Relaxed structures: P3121 AlAsO4(01-12) on I-42d SiO2(100)

1 cell of AlAsO4(01-12) on 2 of SiO2(100), with [2-1-10] along [010]; the film is strained by +3.4% and −1.5% in the plane and +0.2% along its normal. The learned potential PET-MAD placed the film on the substrate, for up to three pairs of terminations. DFT then relaxed up to 6 Å on each side of the interface, with the rest of the substrate held and the rest of the film rigid, and the same atoms of each slab alone.

The interface (18 Al, 18 As, 136 O and 32 Si atoms), relaxed in r2SCAN+rVV10:
204
Lattice="4.8856 0 0 0 14.5961 0 0 0 53.76" pbc="T T F"
O 4.088 0.757 6.97
O 4.088 8.055 6.97
O 1.067 2.741 7.644
O 1.067 10.04 7.644
Si 4.718 1.635 8.028
Si 4.718 8.933 8.028
Si 2.17 3.279 8.607
Si 2.17 10.577 8.607
O 3.626 2.753 8.757
O 3.626 10.051 8.757
O 0.542 1.015 9.406
O 1.863 4.591 9.427
O 0.542 8.313 9.406
O 1.863 11.889 9.427
O 3.744 6.358 10.084
O 3.744 13.656 10.084
Si 0.041 0.046 10.592
Si 2.49 5.525 10.637
Si 0.041 7.345 10.592
Si 2.49 12.823 10.637
O 1.292 6.47 11.127
O 1.292 13.768 11.127
O 4.358 0.913 11.832
O 2.968 4.554 11.825
O 4.358 8.211 11.832
O 2.968 11.852 11.825
O 1.221 2.737 12.531
O 1.221 10.035 12.531
Si 0 1.824 13.058
Si 2.443 3.649 13.058
Si 0 9.123 13.058
Si 2.443 10.947 13.058
O 3.664 2.737 13.585
O 3.664 10.035 13.585
O 0.527 0.912 14.28
O 1.916 4.561 14.28
O 0.527 8.21 14.28
O 1.916 11.859 14.28
O 3.664 6.386 14.974
O 3.664 13.684 14.974
Si 0 0 15.501
Si 2.443 5.474 15.501
Si 0 7.298 15.501
Si 2.443 12.772 15.501
O 1.221 6.386 16.028
O 1.221 13.684 16.028
O 4.359 0.912 16.722
O 2.97 4.561 16.722
O 4.359 8.21 16.722
O 2.97 11.859 16.722
O 1.221 2.737 17.417
O 1.221 10.035 17.417
Si 0 1.824 17.944
Si 2.443 3.649 17.944
Si 0 9.123 17.944
Si 2.443 10.947 17.944
O 3.664 2.737 18.471
O 3.664 10.035 18.471
O 0.527 0.912 19.165
O 1.916 4.561 19.165
O 0.527 8.21 19.165
O 1.916 11.859 19.165
O 3.664 6.386 19.86
O 3.664 13.684 19.86
Si 0 0 20.387
Si 2.443 5.474 20.387
Si 0 7.298 20.387
Si 2.443 12.772 20.387
O 1.215 6.353 20.89
O 1.242 13.721 20.883
O 3.024 4.52 21.535
O 2.691 11.826 21.645
O 4.348 0.848 21.654
O 4.619 8.144 21.739
O 1.204 2.694 22.191
Si 2.418 3.619 22.726
O 4.452 10.471 22.732
Si 4.868 1.837 22.826
O 1.916 9.487 22.799
Si 0.338 9.086 22.916
Si 2.885 10.803 22.852
O 3.632 2.749 23.31
O 1.817 4.607 23.823
O 0.496 1.093 24.151
O 2.744 11.521 24.291
O 4.797 8.5 24.373
O 0.051 13.136 24.648
O 2.505 14.103 24.551
O 2.613 6.978 24.759
Si 1.717 5.625 25.042
Si 3.392 12.83 24.969
Si 0.988 14.438 25.023
O 0.158 6.047 25.157
Si 4.105 7.339 25.257
O 2.192 4.949 26.388
O 0.979 0.091 26.594
O 3.193 12.581 26.57
O 4.066 7.781 26.863
O 4.483 2.027 27.925
O 2.098 9.287 27.86
Al 1.66 5.01 28.004
O 4.787 11.055 28.122
As 3.76 12.378 28.144
Al 0.476 0.53 28.162
As 3.039 7.949 28.218
O 4.843 4.751 28.361
O 2.067 6.639 28.572
O 2.414 3.621 28.75
Al 1.409 10.559 28.847
O 4.375 13.779 28.779
As 4.061 3.342 28.855
O 2.376 12.006 28.979
O 1.616 0.728 29.496
O 4.029 8.224 29.542
O 4.32 3.012 30.481
O 1.401 9.96 30.479
As 1.51 0.473 31.155
O 2.076 4.692 31.298
Al 3.926 7.805 31.274
O 4.533 11.862 31.306
O 4.799 6.321 31.624
O 2.339 13.676 31.589
O 4.828 0.19 31.679
Al 3.047 3.265 31.669
O 2.307 7.423 31.795
As 0.513 10.502 31.79
O 2.085 1.829 31.951
As 1.478 6.005 32.138
Al 3.961 13.323 32.114
O 4.384 9.229 32.209
O 1.554 10.904 33.039
O 3.995 3.594 33.092
O 1.551 5.645 33.776
O 3.997 12.939 33.833
As 3.876 3.23 34.731
O 4.476 7.405 34.685
Al 1.46 10.519 34.746
O 2.012 14.567 34.723
O 4.717 1.818 35.058
Al 0.513 5.969 35.143
O 2.288 8.999 35.087
As 3.001 13.27 35.144
O 2.288 2.942 35.196
O 4.718 10.123 35.228
Al 1.458 1.424 35.54
O 4.48 4.532 35.603
As 3.875 8.711 35.553
O 2.016 11.97 35.565
O 1.552 6.294 36.508
O 3.997 13.604 36.455
O 1.554 1.043 37.249
O 3.994 8.345 37.193
O 4.455 2.672 38.139
As 1.433 5.931 38.148
O 2.033 10.106 38.102
Al 3.903 13.219 38.163
O 2.274 4.518 38.475
O 4.731 11.699 38.503
As 0.558 1.375 38.56
O 4.731 5.642 38.612
Al 2.956 8.669 38.559
O 2.275 12.823 38.645
O 4.459 0.074 38.981
Al 3.901 4.125 38.957
O 2.037 7.232 39.019
As 1.432 11.411 38.97
O 1.554 1.708 39.871
O 3.995 8.995 39.924
O 1.551 11.046 40.609
O 3.997 3.743 40.665
O 4.476 12.806 41.518
Al 1.46 1.323 41.579
O 2.012 5.372 41.555
As 3.876 8.631 41.564
O 4.807 7.274 41.805
O 4.677 0.994 41.925
O 2.306 14.407 41.914
As 2.969 4.067 41.964
Al 0.63 11.493 42.015
O 2.349 8.312 42.16
As 3.907 14.163 42.323
O 2.057 2.719 42.393
Al 1.456 6.744 42.504
O 4.532 9.979 42.579
O 1.823 11.939 43.215
O 3.711 4.549 43.362
O 4.264 13.806 43.92
O 1.379 6.173 44.135
O 4.758 2.647 44.628
Al 4.387 9.694 44.574
O 4.488 8.002 44.683
O 2.147 0.764 44.767
As 1.934 11.601 44.876
Al 3.583 3.946 45.029
O 2.783 10.166 45.005
O 0.371 11.082 45.261
Al 3.504 14.407 45.372
As 1.051 1.837 45.48
As 0.412 6.666 45.475
O 4.215 5.381 45.795
O 2.559 12.862 45.8
O 2.17 3.093 45.907
O 4.845 0.683 46.279
O 1.231 7.168 46.77

The strained slab of P3121 AlAsO4(01-12) alone (18 Al, 18 As and 72 O atoms), relaxed in r2SCAN+rVV10:
108
Lattice="4.8856 0 0 0 14.5961 0 0 0 33.6" pbc="T T F"
O 3.667 7.031 6.96
O 4.614 13.688 7.286
O 1.998 9.131 7.838
O 4.373 1.854 7.917
As 2.95 7.767 8.192
O 2.318 12.093 8.161
As 3.919 12.534 8.341
O 4.731 11.08 8.381
O 2.4 3.663 8.471
Al 4.883 0.304 8.594
Al 1.51 10.568 8.642
O 4.849 4.615 8.719
As 3.967 3.2 8.816
O 1.926 6.685 9.115
Al 1.582 5.032 9.177
O 3.974 8.294 9.475
O 1.356 0.73 9.648
O 4.037 13.67 9.652
O 4.032 2.717 10.431
O 1.637 10.295 10.378
O 2.026 4.713 11.099
Al 3.961 7.84 11.124
As 1.322 0.482 11.332
O 4.392 11.755 11.331
O 4.838 6.313 11.491
Al 2.944 3.194 11.691
As 0.591 10.527 11.66
O 2.15 13.681 11.726
O 4.667 0.256 11.925
O 2.422 7.443 11.893
Al 3.841 13.281 12.007
O 1.874 1.891 12.074
As 1.49 6.093 12.091
O 4.64 9.129 12.069
O 3.993 3.585 13.017
O 1.553 10.895 12.965
O 1.549 5.636 13.702
O 3.995 12.93 13.759
O 4.474 7.397 14.611
O 2.01 14.559 14.649
As 3.874 3.222 14.657
Al 1.458 10.51 14.672
O 4.715 1.809 14.984
O 2.286 8.99 15.013
O 2.286 2.933 15.122
Al 0.511 5.96 15.069
As 2.999 13.262 15.07
O 4.716 10.114 15.155
Al 1.456 1.416 15.466
O 4.478 4.523 15.529
As 3.873 8.702 15.479
O 2.014 11.962 15.491
O 1.55 6.286 16.434
O 3.995 13.596 16.381
O 3.992 8.337 17.119
O 1.552 1.034 17.175
O 2.031 10.097 18.028
O 4.453 2.663 18.065
As 1.431 5.922 18.074
Al 3.901 13.21 18.089
O 2.272 4.51 18.401
O 4.729 11.691 18.429
As 0.556 1.366 18.486
O 4.729 5.633 18.538
Al 2.954 8.661 18.485
O 2.273 12.814 18.571
O 4.457 0.066 18.907
Al 3.899 4.116 18.883
O 2.035 7.224 18.945
As 1.431 11.403 18.896
O 1.553 1.7 19.797
O 3.993 8.986 19.85
O 1.549 11.037 20.535
O 3.995 3.735 20.591
O 4.474 12.797 21.444
Al 1.458 1.315 21.505
O 2.01 5.364 21.481
As 3.874 8.623 21.49
O 4.805 7.266 21.731
O 2.304 14.399 21.84
O 4.675 0.986 21.85
As 2.967 4.058 21.889
Al 0.628 11.484 21.941
O 2.348 8.303 22.086
As 3.905 14.154 22.249
O 2.055 2.711 22.319
Al 1.454 6.736 22.43
O 4.53 9.97 22.505
O 1.821 11.931 23.141
O 3.709 4.54 23.288
O 4.263 13.798 23.846
O 1.377 6.164 24.061
Al 4.385 9.686 24.5
O 4.756 2.638 24.554
O 4.486 7.994 24.609
O 2.145 0.755 24.693
As 1.932 11.592 24.802
O 2.781 10.158 24.931
Al 3.581 3.938 24.955
O 0.369 11.074 25.187
Al 3.502 14.398 25.298
As 1.049 1.828 25.406
As 0.41 6.657 25.401
O 4.213 5.372 25.721
O 2.557 12.853 25.726
O 2.168 3.085 25.833
O 4.843 0.675 26.204
O 1.229 7.159 26.696
